Relaxed structures from a DFT study of cyclo[C(C(CH)(CH3))CCHC(CH3)(O)CHCH] adsorbed on Ru(10-11)

They can include metastable forms and reference structures, such as a clean host or a free molecule. Learned potentials proposed many of the starting structures, and made any amorphous part.

A slab (C10H10ORu96), relaxed in rev-vdW-DF2 with the first 48 atoms held:
117
Lattice="12.7002 0 0 -2.2867 12.4927 0 0 0 25" pbc="T T F"
Ru -0.196 1.928 6
Ru 6.154 1.928 6
Ru 1.54 4.01 6
Ru 7.89 4.01 6
Ru 3.275 6.092 6
Ru 9.625 6.092 6
Ru -1.339 8.174 6
Ru 5.011 8.174 6
Ru 0.396 10.256 6
Ru 6.746 10.256 6
Ru 2.132 12.338 6
Ru 8.482 12.338 6
Ru 2.401 1.528 6.343
Ru 8.751 1.528 6.343
Ru 4.136 3.61 6.343
Ru 10.486 3.61 6.343
Ru -0.478 5.692 6.343
Ru 5.872 5.692 6.343
Ru 1.257 7.774 6.343
Ru 7.607 7.774 6.343
Ru 2.993 9.856 6.343
Ru 9.343 9.856 6.343
Ru -1.622 11.938 6.343
Ru 4.728 11.938 6.343
Ru 4.419 1.61 8.058
Ru 10.769 1.61 8.058
Ru -0.196 3.692 8.058
Ru 6.154 3.692 8.058
Ru 1.54 5.774 8.058
Ru 7.89 5.774 8.058
Ru 3.275 7.856 8.058
Ru 9.625 7.856 8.058
Ru -1.339 9.939 8.058
Ru 5.011 9.939 8.058
Ru 0.396 12.021 8.058
Ru 6.746 12.021 8.058
Ru 0.665 1.21 8.401
Ru 7.015 1.21 8.401
Ru 2.401 3.292 8.401
Ru 8.751 3.292 8.401
Ru 4.136 5.374 8.401
Ru 10.486 5.374 8.401
Ru -0.478 7.456 8.401
Ru 5.872 7.456 8.401
Ru 1.257 9.539 8.401
Ru 7.607 9.539 8.401
Ru 2.993 11.621 8.401
Ru 9.343 11.621 8.401
Ru 10.753 3.379 10.138
Ru -0.223 5.476 10.115
Ru 1.532 7.545 10.143
Ru 7.885 7.54 10.148
Ru 3.278 9.628 10.147
Ru 9.614 9.623 10.149
Ru -1.333 11.676 10.139
Ru 2.69 1.29 10.197
Ru 9.033 1.311 10.155
Ru 4.399 3.379 10.164
Ru 6.151 5.47 10.154
Ru 5 11.706 10.155
Ru 11.628 0.869 10.442
Ru 5.261 0.903 10.483
Ru 0.673 2.996 10.488
Ru 6.986 2.977 10.483
Ru 2.396 5.043 10.491
Ru 8.754 5.048 10.477
Ru 4.133 7.145 10.485
Ru 10.486 7.138 10.478
Ru -0.483 9.227 10.471
Ru 5.871 9.221 10.48
Ru 1.242 11.304 10.459
Ru 7.593 11.31 10.482
Ru 0.917 0.924 12.121
Ru 7.318 0.947 12.14
Ru 4.452 5.148 12.142
Ru 6.181 7.207 12.149
Ru -0.163 7.25 12.13
Ru 1.575 9.28 12.124
Ru 7.908 9.277 12.145
Ru 3.307 11.359 12.132
Ru 9.623 11.356 12.122
Ru 9.044 3.035 12.152
Ru 2.713 3.078 12.213
Ru 10.771 5.137 12.169
Ru 9.886 0.585 12.422
Ru 5.336 2.683 12.419
Ru 7.021 4.751 12.422
Ru 8.747 6.829 12.42
Ru 2.403 6.851 12.413
Ru 4.138 8.911 12.426
Ru 10.48 8.912 12.414
Ru 5.875 10.994 12.427
Ru 0.67 4.805 12.464
Ru -0.492 10.922 12.468
Ru 3.628 0.579 12.587
Ru 11.601 2.662 12.645
C 0.429 2.035 13.861
C 11.851 4.251 13.968
O 0.491 11.799 14.066
C 1.285 3.182 14.216
C 0.794 0.712 14.265
C 2.69 2.934 14.413
C 3.157 1.542 14.501
C 0.487 4.354 14.549
H 11.056 4.855 14.466
H 0.009 0.005 14.56
C 2.174 0.422 14.835
H 3.304 3.714 14.873
H 4.104 1.43 15.05
H 1.938 5.611 15.542
H 0.282 6.262 15.522
C 0.873 5.34 15.613
C 2.13 0.019 16.299
H -0.815 11.639 16.431
H 0.7 4.91 16.616
H 0.85 12.252 16.656
H 1.737 0.85 16.906

A slab (C10H10ORu96), relaxed in rev-vdW-DF2 with the first 48 atoms held:
117
Lattice="12.7002 0 0 -2.2867 12.4927 0 0 0 25" pbc="T T F"
Ru -0.196 1.928 6
Ru 6.154 1.928 6
Ru 1.54 4.01 6
Ru 7.89 4.01 6
Ru 3.275 6.092 6
Ru 9.625 6.092 6
Ru -1.339 8.174 6
Ru 5.011 8.174 6
Ru 0.396 10.256 6
Ru 6.746 10.256 6
Ru 2.132 12.338 6
Ru 8.482 12.338 6
Ru 2.401 1.528 6.343
Ru 8.751 1.528 6.343
Ru 4.136 3.61 6.343
Ru 10.486 3.61 6.343
Ru -0.478 5.692 6.343
Ru 5.872 5.692 6.343
Ru 1.257 7.774 6.343
Ru 7.607 7.774 6.343
Ru 2.993 9.856 6.343
Ru 9.343 9.856 6.343
Ru -1.622 11.938 6.343
Ru 4.728 11.938 6.343
Ru 4.419 1.61 8.058
Ru 10.769 1.61 8.058
Ru -0.196 3.692 8.058
Ru 6.154 3.692 8.058
Ru 1.54 5.774 8.058
Ru 7.89 5.774 8.058
Ru 3.275 7.856 8.058
Ru 9.625 7.856 8.058
Ru -1.339 9.939 8.058
Ru 5.011 9.939 8.058
Ru 0.396 12.021 8.058
Ru 6.746 12.021 8.058
Ru 0.665 1.21 8.401
Ru 7.015 1.21 8.401
Ru 2.401 3.292 8.401
Ru 8.751 3.292 8.401
Ru 4.136 5.374 8.401
Ru 10.486 5.374 8.401
Ru -0.478 7.456 8.401
Ru 5.872 7.456 8.401
Ru 1.257 9.539 8.401
Ru 7.607 9.539 8.401
Ru 2.993 11.621 8.401
Ru 9.343 11.621 8.401
Ru 9.007 1.304 10.114
Ru 10.764 3.379 10.143
Ru -1.343 11.709 10.146
Ru 4.999 11.72 10.129
Ru 2.678 1.299 10.153
Ru 4.411 3.373 10.151
Ru 6.134 5.448 10.157
Ru -0.197 5.464 10.151
Ru 1.525 7.546 10.153
Ru 7.896 7.527 10.152
Ru 3.271 9.635 10.15
Ru 9.628 9.625 10.17
Ru 5.282 0.888 10.483
Ru 11.599 0.88 10.51
Ru 0.655 2.978 10.482
Ru 7.006 2.983 10.482
Ru 8.734 5.044 10.451
Ru 2.387 5.059 10.478
Ru 4.126 7.144 10.473
Ru 10.483 7.161 10.468
Ru -0.482 9.236 10.474
Ru 5.884 9.214 10.48
Ru 1.245 11.312 10.486
Ru 7.592 11.324 10.517
Ru 7.345 0.942 12.129
Ru 0.977 0.968 12.141
Ru 2.707 3.028 12.145
Ru 9.075 3.045 12.121
Ru 4.396 5.1 12.133
Ru 10.792 5.134 12.125
Ru -0.177 7.212 12.149
Ru 6.169 7.164 12.144
Ru 7.891 9.245 12.133
Ru 1.554 9.296 12.144
Ru 3.33 11.366 12.145
Ru 9.602 11.392 12.178
Ru 3.54 0.572 12.426
Ru 5.279 2.646 12.419
Ru 11.651 2.698 12.421
Ru 0.662 4.754 12.43
Ru 2.397 6.835 12.423
Ru 4.104 8.899 12.412
Ru -0.455 11.006 12.421
Ru 9.917 0.636 12.534
Ru 7.003 4.677 12.452
Ru 8.794 6.757 12.477
Ru 10.527 8.893 12.505
Ru 5.883 10.954 12.575
C 7.125 6.563 13.85
C 9.251 9.668 13.956
C 8.04 8.884 14.217
C 9.3 11.067 14.3
O 10.246 0.585 14.442
H 6.893 5.618 14.425
C 8.131 7.41 14.441
C 6.793 9.596 14.458
C 6.757 11.004 14.618
H 5.92 8.985 14.707
H 10.241 11.446 14.725
C 8.062 11.74 14.931
H 5.89 11.429 15.141
H 9.084 5.866 15.634
C 8.94 6.956 15.635
H 9.929 7.437 15.636
C 8.241 11.821 16.453
H 8.422 7.241 16.569
H 9.151 12.394 16.685
H 8.334 10.813 16.885
H 7.379 12.329 16.909

A slab (C10H10ORu96), relaxed in rev-vdW-DF2 with the first 48 atoms held:
117
Lattice="12.7002 0 0 -2.2867 12.4927 0 0 0 25" pbc="T T F"
Ru -0.196 1.928 6
Ru 6.154 1.928 6
Ru 1.54 4.01 6
Ru 7.89 4.01 6
Ru 3.275 6.092 6
Ru 9.625 6.092 6
Ru -1.339 8.174 6
Ru 5.011 8.174 6
Ru 0.396 10.256 6
Ru 6.746 10.256 6
Ru 2.132 12.338 6
Ru 8.482 12.338 6
Ru 2.401 1.528 6.343
Ru 8.751 1.528 6.343
Ru 4.136 3.61 6.343
Ru 10.486 3.61 6.343
Ru -0.478 5.692 6.343
Ru 5.872 5.692 6.343
Ru 1.257 7.774 6.343
Ru 7.607 7.774 6.343
Ru 2.993 9.856 6.343
Ru 9.343 9.856 6.343
Ru -1.622 11.938 6.343
Ru 4.728 11.938 6.343
Ru 4.419 1.61 8.058
Ru 10.769 1.61 8.058
Ru -0.196 3.692 8.058
Ru 6.154 3.692 8.058
Ru 1.54 5.774 8.058
Ru 7.89 5.774 8.058
Ru 3.275 7.856 8.058
Ru 9.625 7.856 8.058
Ru -1.339 9.939 8.058
Ru 5.011 9.939 8.058
Ru 0.396 12.021 8.058
Ru 6.746 12.021 8.058
Ru 0.665 1.21 8.401
Ru 7.015 1.21 8.401
Ru 2.401 3.292 8.401
Ru 8.751 3.292 8.401
Ru 4.136 5.374 8.401
Ru 10.486 5.374 8.401
Ru -0.478 7.456 8.401
Ru 5.872 7.456 8.401
Ru 1.257 9.539 8.401
Ru 7.607 9.539 8.401
Ru 2.993 11.621 8.401
Ru 9.343 11.621 8.401
Ru 4.414 3.409 10.148
Ru 10.75 3.391 10.141
Ru -0.196 5.462 10.133
Ru 6.143 5.472 10.141
Ru 1.522 7.536 10.128
Ru 3.27 9.63 10.15
Ru 2.691 1.262 10.18
Ru 9.022 1.298 10.152
Ru 7.887 7.546 10.152
Ru 9.619 9.623 10.15
Ru -1.343 11.698 10.155
Ru 4.99 11.712 10.162
Ru 5.276 0.925 10.478
Ru 11.636 0.902 10.496
Ru 0.67 2.949 10.485
Ru 7.003 2.983 10.479
Ru 2.392 5.087 10.473
Ru 8.734 5.066 10.471
Ru 10.491 7.137 10.474
Ru 4.123 7.158 10.487
Ru -0.485 9.213 10.461
Ru 5.871 9.234 10.482
Ru 1.238 11.295 10.455
Ru 7.594 11.305 10.479
Ru 7.308 0.959 12.145
Ru 9.044 3.046 12.145
Ru 2.723 3.059 12.079
Ru 10.806 5.129 12.13
Ru -0.137 7.158 12.127
Ru 6.191 7.221 12.127
Ru 1.582 9.241 12.129
Ru 7.923 9.278 12.148
Ru 9.603 11.34 12.128
Ru 0.911 0.924 12.243
Ru 4.447 5.203 12.157
Ru 3.243 11.394 12.158
Ru 9.87 0.577 12.419
Ru 5.35 2.7 12.431
Ru 11.563 2.663 12.411
Ru 7.045 4.766 12.41
Ru 8.752 6.822 12.424
Ru 10.484 8.883 12.413
Ru 4.148 8.954 12.417
Ru 5.85 10.993 12.428
Ru 2.41 6.857 12.539
Ru -0.452 10.88 12.454
Ru 0.674 4.681 12.622
Ru 3.532 0.619 12.705
C -0.3 12.375 13.894
C 2.954 2.222 13.954
O 3.57 5.835 13.958
C 3.682 3.434 14.117
C 1.527 2.184 14.248
C 1.045 0.84 14.438
H 4.774 3.355 14.378
H -0.379 11.314 14.364
C 0.802 3.433 14.506
C 1.528 4.673 14.594
C 3.049 4.7 14.71
H -0.168 3.358 15.01
H 9.951 11.953 15.111
H 11.747 1.165 15.205
H 1.05 5.476 15.168
C 12.597 0.477 15.333
C 3.487 4.905 16.16
H 4.584 4.964 16.215
H 0.214 0.514 16.39
H 3.067 5.843 16.55
H 3.14 4.069 16.785

A slab (C10H10ORu96), relaxed in rev-vdW-DF2 with the first 48 atoms held:
117
Lattice="12.7002 0 0 -2.2867 12.4927 0 0 0 25" pbc="T T F"
Ru -0.196 1.928 6
Ru 6.154 1.928 6
Ru 1.54 4.01 6
Ru 7.89 4.01 6
Ru 3.275 6.092 6
Ru 9.625 6.092 6
Ru -1.339 8.174 6
Ru 5.011 8.174 6
Ru 0.396 10.256 6
Ru 6.746 10.256 6
Ru 2.132 12.338 6
Ru 8.482 12.338 6
Ru 2.401 1.528 6.343
Ru 8.751 1.528 6.343
Ru 4.136 3.61 6.343
Ru 10.486 3.61 6.343
Ru -0.478 5.692 6.343
Ru 5.872 5.692 6.343
Ru 1.257 7.774 6.343
Ru 7.607 7.774 6.343
Ru 2.993 9.856 6.343
Ru 9.343 9.856 6.343
Ru -1.622 11.938 6.343
Ru 4.728 11.938 6.343
Ru 4.419 1.61 8.058
Ru 10.769 1.61 8.058
Ru -0.196 3.692 8.058
Ru 6.154 3.692 8.058
Ru 1.54 5.774 8.058
Ru 7.89 5.774 8.058
Ru 3.275 7.856 8.058
Ru 9.625 7.856 8.058
Ru -1.339 9.939 8.058
Ru 5.011 9.939 8.058
Ru 0.396 12.021 8.058
Ru 6.746 12.021 8.058
Ru 0.665 1.21 8.401
Ru 7.015 1.21 8.401
Ru 2.401 3.292 8.401
Ru 8.751 3.292 8.401
Ru 4.136 5.374 8.401
Ru 10.486 5.374 8.401
Ru -0.478 7.456 8.401
Ru 5.872 7.456 8.401
Ru 1.257 9.539 8.401
Ru 7.607 9.539 8.401
Ru 2.993 11.621 8.401
Ru 9.343 11.621 8.401
Ru 10.752 3.381 10.129
Ru -0.223 5.476 10.117
Ru 1.534 7.544 10.141
Ru 7.879 7.542 10.147
Ru 3.271 9.633 10.148
Ru -1.336 11.671 10.149
Ru 5.006 11.705 10.147
Ru 2.68 1.296 10.182
Ru 9.035 1.312 10.151
Ru 4.4 3.375 10.163
Ru 6.148 5.468 10.154
Ru 9.614 9.625 10.153
Ru 11.628 0.858 10.446
Ru 5.276 0.907 10.457
Ru 0.668 2.997 10.493
Ru 6.988 2.985 10.479
Ru 2.395 5.035 10.494
Ru 8.756 5.051 10.482
Ru 4.13 7.148 10.483
Ru 10.482 7.138 10.478
Ru -0.486 9.22 10.472
Ru 5.863 9.225 10.479
Ru 1.219 11.317 10.489
Ru 7.596 11.309 10.487
Ru 0.914 0.914 12.119
Ru 7.315 0.952 12.133
Ru 4.446 5.148 12.146
Ru -0.162 7.242 12.127
Ru 6.172 7.205 12.145
Ru 1.569 9.284 12.135
Ru 7.894 9.282 12.146
Ru 9.64 11.343 12.133
Ru 3.3 11.385 12.132
Ru 2.704 3.036 12.235
Ru 9.042 3.036 12.153
Ru 10.777 5.148 12.174
Ru 9.876 0.588 12.415
Ru 5.326 2.684 12.42
Ru 7.015 4.745 12.422
Ru 2.402 6.849 12.414
Ru 8.741 6.836 12.415
Ru 4.128 8.92 12.427
Ru 10.465 8.885 12.416
Ru 5.868 10.992 12.429
Ru 3.614 0.566 12.507
Ru 0.683 4.794 12.474
Ru -0.426 10.919 12.547
Ru 11.575 2.686 12.619
C 0.304 1.955 13.854
C 11.912 4.235 13.981
C 0.515 0.61 14.247
C 1.264 3.001 14.24
C 2.628 2.593 14.438
O -0.22 11.336 14.433
C 2.942 1.138 14.465
C 0.562 4.242 14.549
H 11.152 4.855 14.508
H 10.068 12.45 14.458
C 1.812 0.179 14.904
H 3.318 3.28 14.94
H 3.876 0.922 15.016
H 2.104 5.4 15.522
C 1.027 5.192 15.617
H 0.49 6.149 15.551
C 1.698 0.11 16.427
H 0.853 4.76 16.618
H -1.422 11.944 16.715
H 1.518 1.114 16.842
H 0.341 12.2 16.854
